Relaxed structures: Pm-3m ScPt3(110) on I4mm Pb2ZrTiO6(100) [perovskite (110)]

2 cells of ScPt3(110) on 1 of Pb2ZrTiO6(100), with [1-10] along [010]; the film is strained by +4.3% and +1.1% in the plane and −1.7% along its normal. The learned potential PET-MAD placed the film on the substrate, for up to three pairs of terminations. DFT then relaxed up to 6 Å on each side of the interface, with the rest of the substrate held and the rest of the film rigid, and the same atoms of each slab alone.

The interface (42 O, 14 Pb, 30 Pt, 10 Sc, 7 Ti and 7 Zr atoms), relaxed in r2SCAN+rVV10:
110
Lattice="5.683 0 0 0 8.287 0 0 0 48" pbc="T T F"
O 4.354 2.398 7.324
O 1.814 6.647 7.364
Pb 3.121 4.222 8.047
Pb 2.779 0.2 8.323
O 5.481 4.531 8.456
Zr 0.247 6.495 8.499
O 0.293 0.46 8.555
Ti 5.592 2.329 8.591
O 1.728 2.713 9.439
O 4.044 6.805 9.702
O 4.578 2.457 10.083
O 1.276 6.538 10.137
O 2.655 0.429 11.158
Zr 2.811 2.402 11.191
Ti 2.923 6.496 11.188
Pb 0.16 0.108 11.336
O 3.03 4.661 11.264
Pb 5.585 4.305 11.388
O 1.462 6.78 12.639
O 4.221 6.78 12.639
O 1.379 2.637 12.723
O 4.304 2.637 12.723
Pb 2.841 0.069 14.102
O 0 0.53 14.102
Ti 0 2.364 14.102
Pb 2.841 4.212 14.102
O 0 4.537 14.102
Zr 0 6.49 14.102
O 1.379 2.637 15.481
O 4.304 2.637 15.481
O 1.462 6.78 15.564
O 4.221 6.78 15.564
Pb 0 0.069 16.943
O 2.841 0.393 16.943
Zr 2.841 2.346 16.943
Pb 0 4.212 16.943
O 2.841 4.674 16.943
Ti 2.841 6.507 16.943
O 1.462 6.78 18.322
O 4.221 6.78 18.322
O 1.379 2.637 18.406
O 4.304 2.637 18.406
Pb 2.841 0.069 19.785
O 0 0.53 19.785
Ti 0 2.364 19.785
Pb 2.841 4.212 19.785
O 0 4.537 19.785
Zr 0 6.49 19.785
O 1.379 2.637 21.164
O 4.304 2.637 21.164
O 1.431 6.784 21.221
O 4.18 6.761 21.214
Pb 0.224 4.332 22.438
Pb 0.291 0.188 22.474
O 2.704 0.436 22.514
O 2.721 4.664 22.489
Ti 2.895 6.491 22.648
Zr 2.913 2.382 22.695
O 1.38 6.709 23.879
O 1.284 2.591 24.025
O 4.166 6.661 24.001
O 4.236 2.557 24.25
Zr 5.661 6.594 25.242
Ti 5.672 2.44 25.293
O 0.038 0.505 25.71
O 0.042 4.564 25.745
Pb 2.777 2.555 26.954
Pb 2.784 6.697 27.016
O 5.483 2.523 27.242
O 5.503 6.684 27.33
Sc 5.585 0.483 27.804
Sc 5.585 4.575 27.804
Pt 2.707 0.492 28.657
Pt 2.71 4.607 28.657
Pt 1.254 2.547 29.829
Pt 4.163 2.546 29.833
Pt 1.262 6.689 29.832
Pt 4.16 6.691 29.838
Pt 5.553 0.474 31.139
Pt 5.552 4.619 31.141
Sc 2.709 0.467 31.27
Sc 2.708 4.621 31.271
Pt 1.259 2.546 32.593
Pt 4.148 2.546 32.593
Pt 1.259 6.69 32.594
Pt 4.15 6.689 32.595
Pt 2.703 0.474 33.943
Sc 5.544 0.474 33.943
Pt 2.703 4.618 33.943
Sc 5.544 4.618 33.943
Pt 1.282 2.546 35.324
Pt 4.124 2.546 35.324
Pt 1.282 6.69 35.324
Pt 4.124 6.69 35.324
Sc 2.706 0.474 36.694
Pt 5.546 0.476 36.687
Sc 2.706 4.618 36.694
Pt 5.546 4.62 36.687
Pt 1.289 2.547 38.017
Pt 4.125 2.547 38.018
Pt 1.289 6.691 38.017
Pt 4.125 6.691 38.018
Pt 2.708 0.48 39.419
Pt 2.708 4.624 39.419
Sc 5.551 0.478 39.511
Sc 5.551 4.622 39.511
Pt 1.261 2.55 40.674
Pt 4.167 2.552 40.672
Pt 1.261 6.694 40.674
Pt 4.167 6.696 40.672

The slab of I4mm Pb2ZrTiO6(100) [perovskite (110)] alone (42 O, 14 Pb, 7 Ti and 7 Zr atoms), relaxed in r2SCAN+rVV10:
70
Lattice="5.683 0 0 0 8.287 0 0 0 33.6" pbc="T T F"
O 4.354 2.398 7.06
O 1.814 6.647 7.1
Pb 3.121 4.222 7.783
Pb 2.779 0.2 8.059
O 5.481 4.531 8.192
Zr 0.247 6.495 8.235
O 0.293 0.46 8.291
Ti 5.592 2.329 8.327
O 1.728 2.713 9.176
O 4.044 6.805 9.438
O 4.578 2.457 9.819
O 1.276 6.538 9.873
O 2.655 0.429 10.895
Zr 2.811 2.402 10.927
Ti 2.923 6.496 10.924
O 3.03 4.661 11
Pb 0.16 0.108 11.072
Pb 5.585 4.305 11.124
O 1.462 6.78 12.376
O 4.221 6.78 12.376
O 1.379 2.637 12.459
O 4.304 2.637 12.459
Pb 2.841 0.069 13.838
O 0 0.53 13.838
Ti 0 2.364 13.838
Pb 2.841 4.212 13.838
O 0 4.537 13.838
Zr 0 6.49 13.838
O 1.379 2.637 15.217
O 4.304 2.637 15.217
O 1.462 6.78 15.3
O 4.221 6.78 15.3
Pb 0 0.069 16.679
O 2.841 0.393 16.679
Zr 2.841 2.346 16.679
Pb 0 4.212 16.679
O 2.841 4.674 16.679
Ti 2.841 6.507 16.679
O 1.379 2.637 18.142
O 4.304 2.637 18.142
O 1.462 6.78 18.058
O 4.221 6.78 18.058
Pb 2.841 0.069 19.521
O 0 0.53 19.521
Ti 0 2.364 19.521
Pb 2.841 4.212 19.521
O 0 4.537 19.521
Zr 0 6.49 19.521
O 1.379 2.637 20.9
O 4.304 2.637 20.9
O 4.155 6.796 20.865
O 1.416 6.729 21.094
Pb 5.398 0.275 22.187
Pb 5.444 4.401 22.161
O 2.988 0.428 22.338
O 2.976 4.662 22.29
Zr 2.743 2.403 22.449
Ti 2.801 6.517 22.416
O 4.577 6.636 23.402
O 4.555 2.551 23.552
O 1.919 6.652 24.054
O 1.736 2.528 24.23
Ti 0.014 2.433 24.934
Zr 0.089 6.578 24.924
O 5.57 0.458 25
O 5.587 4.511 25.079
Pb 3.512 0.403 26.013
Pb 3.543 4.474 26.063
O 4.655 2.46 26.493
O 4.483 6.65 26.503

The strained slab of Pm-3m ScPt3(110) alone (30 Pt and 10 Sc atoms), relaxed in r2SCAN+rVV10:
40
Lattice="5.683 0 0 0 8.287 0 0 0 25.6" pbc="T T F"
Sc 5.529 0.473 6.741
Sc 5.529 4.617 6.741
Pt 2.688 0.472 6.876
Pt 2.687 4.617 6.876
Pt 1.24 2.544 7.888
Pt 4.135 2.544 7.888
Pt 1.24 6.688 7.888
Pt 4.135 6.688 7.888
Sc 2.687 0.473 9.426
Pt 5.529 0.472 9.359
Sc 2.687 4.614 9.426
Pt 5.529 4.615 9.359
Pt 1.255 2.543 10.754
Pt 4.119 2.543 10.754
Pt 1.255 6.687 10.754
Pt 4.119 6.687 10.754
Pt 2.687 0.471 12.123
Sc 5.528 0.471 12.123
Pt 2.687 4.614 12.123
Sc 5.528 4.614 12.123
Pt 1.266 2.543 13.504
Pt 4.107 2.543 13.504
Pt 1.266 6.686 13.504
Pt 4.107 6.686 13.504
Sc 2.69 0.471 14.874
Pt 5.529 0.473 14.867
Sc 2.69 4.614 14.874
Pt 5.529 4.616 14.867
Pt 1.272 2.544 16.197
Pt 4.109 2.544 16.199
Pt 1.272 6.687 16.197
Pt 4.109 6.687 16.199
Pt 2.692 0.477 17.6
Pt 2.692 4.62 17.6
Sc 5.535 0.475 17.691
Sc 5.535 4.618 17.691
Pt 1.245 2.547 18.854
Pt 4.15 2.548 18.853
Pt 1.245 6.69 18.854
Pt 4.15 6.692 18.853

The interface (42 O, 14 Pb, 30 Pt, 10 Sc, 7 Ti and 7 Zr atoms), relaxed in r2SCAN+rVV10:
110
Lattice="5.683 0 0 0 8.287 0 0 0 46.08" pbc="T T F"
O 4.354 2.398 6.605
O 1.814 6.647 6.644
Pb 3.121 4.222 7.328
Pb 2.779 0.2 7.604
O 5.481 4.531 7.736
O 0.293 0.46 7.835
Zr 0.247 6.495 7.779
Ti 5.592 2.329 7.871
O 1.728 2.713 8.72
O 4.044 6.805 8.982
O 4.578 2.457 9.364
O 1.276 6.538 9.418
O 2.655 0.429 10.439
Zr 2.811 2.402 10.472
O 3.03 4.661 10.544
Ti 2.923 6.496 10.468
Pb 0.16 0.108 10.616
Pb 5.585 4.305 10.668
O 1.462 6.78 11.92
O 4.221 6.78 11.92
O 1.379 2.637 12.003
O 4.304 2.637 12.003
Pb 2.841 0.069 13.382
O 0 0.53 13.382
Ti 0 2.364 13.382
Pb 2.841 4.212 13.382
O 0 4.537 13.382
Zr 0 6.49 13.382
O 1.379 2.637 14.761
O 4.304 2.637 14.761
O 1.462 6.78 14.845
O 4.221 6.78 14.845
Pb 0 0.069 16.224
O 2.841 0.393 16.224
Zr 2.841 2.346 16.224
Pb 0 4.212 16.224
O 2.841 4.674 16.224
Ti 2.841 6.507 16.224
O 1.462 6.78 17.603
O 4.221 6.78 17.603
O 1.379 2.637 17.686
O 4.304 2.637 17.686
Pb 2.841 0.069 19.065
O 0 0.53 19.065
Ti 0 2.364 19.065
Pb 2.841 4.212 19.065
O 0 4.537 19.065
Zr 0 6.49 19.065
O 1.379 2.637 20.445
O 4.304 2.637 20.445
O 4.087 6.751 20.372
O 1.372 6.724 20.648
Pb 5.566 4.399 21.835
Pb 5.543 0.127 21.868
O 2.992 0.39 21.942
Zr 2.808 2.362 21.892
O 2.85 4.656 21.905
Ti 2.844 6.498 21.931
O 4.601 6.542 22.901
O 4.289 2.692 23.383
O 1.463 2.511 23.489
O 1.734 6.752 23.498
O 5.604 0.465 24.408
Ti 5.649 2.328 24.528
O 0.176 4.517 24.737
Zr 5.643 6.513 24.701
Pb 2.596 0.211 24.939
Pb 2.692 4.434 24.922
O 3.755 6.54 25.404
O 5.612 2.051 26.484
Pt 1.378 7.216 27.223
Pt 1.462 3.224 27.275
Pt 4.095 3.247 27.263
Pt 4.21 7.148 27.327
Sc 5.622 1.002 28.346
Pt 2.763 1.024 28.605
Pt 2.743 5.173 28.593
Sc 5.613 5.213 28.593
Pt 1.349 3.093 29.992
Pt 4.185 3.096 29.978
Pt 1.373 7.247 29.967
Pt 4.22 7.287 29.952
Sc 2.778 1.034 31.33
Pt 5.625 1.046 31.307
Sc 2.779 5.195 31.331
Pt 5.617 5.196 31.331
Pt 1.343 3.118 32.695
Pt 4.185 3.118 32.695
Pt 1.343 7.262 32.695
Pt 4.185 7.262 32.695
Pt 2.764 1.047 34.076
Sc 5.606 1.047 34.076
Pt 2.764 5.19 34.076
Sc 5.606 5.19 34.076
Pt 1.337 3.119 35.438
Pt 4.193 3.119 35.439
Pt 1.337 7.263 35.438
Pt 4.193 7.262 35.439
Sc 2.763 1.048 36.77
Pt 5.607 1.05 36.84
Sc 2.763 5.192 36.77
Pt 5.607 5.193 36.84
Pt 1.328 3.123 38.312
Pt 4.207 3.124 38.31
Pt 1.328 7.267 38.312
Pt 4.207 7.267 38.31
Pt 2.768 1.052 39.329
Pt 2.768 5.195 39.329
Sc 5.608 1.054 39.451
Sc 5.608 5.197 39.451

The strained slab of Pm-3m ScPt3(110) alone (30 Pt and 10 Sc atoms), relaxed in r2SCAN+rVV10:
40
Lattice="5.683 0 0 0 8.287 0 0 0 25.6" pbc="T T F"
Pt 1.299 3.065 6.753
Pt 4.226 3.065 6.753
Pt 1.299 7.209 6.753
Pt 4.226 7.209 6.753
Sc 5.603 0.993 7.94
Sc 5.603 5.137 7.939
Pt 2.761 0.993 8.013
Pt 2.761 5.137 8.013
Pt 1.348 3.065 9.392
Pt 4.173 3.065 9.392
Pt 1.348 7.208 9.392
Pt 4.173 7.208 9.392
Sc 2.76 0.993 10.736
Pt 5.601 0.993 10.746
Sc 2.76 5.136 10.736
Pt 5.601 5.136 10.746
Pt 1.338 3.064 12.097
Pt 4.18 3.064 12.097
Pt 1.338 7.207 12.097
Pt 4.18 7.207 12.097
Pt 2.759 0.992 13.478
Sc 5.6 0.992 13.478
Pt 2.759 5.135 13.478
Sc 5.6 5.135 13.478
Pt 1.332 3.065 14.84
Pt 4.188 3.064 14.841
Pt 1.332 7.208 14.84
Pt 4.188 7.207 14.841
Sc 2.758 0.993 16.172
Pt 5.602 0.995 16.242
Sc 2.758 5.137 16.172
Pt 5.602 5.139 16.242
Pt 1.323 3.068 17.714
Pt 4.202 3.069 17.712
Pt 1.323 7.212 17.714
Pt 4.202 7.212 17.712
Pt 2.763 0.997 18.731
Pt 2.763 5.141 18.731
Sc 5.603 0.999 18.852
Sc 5.603 5.143 18.852
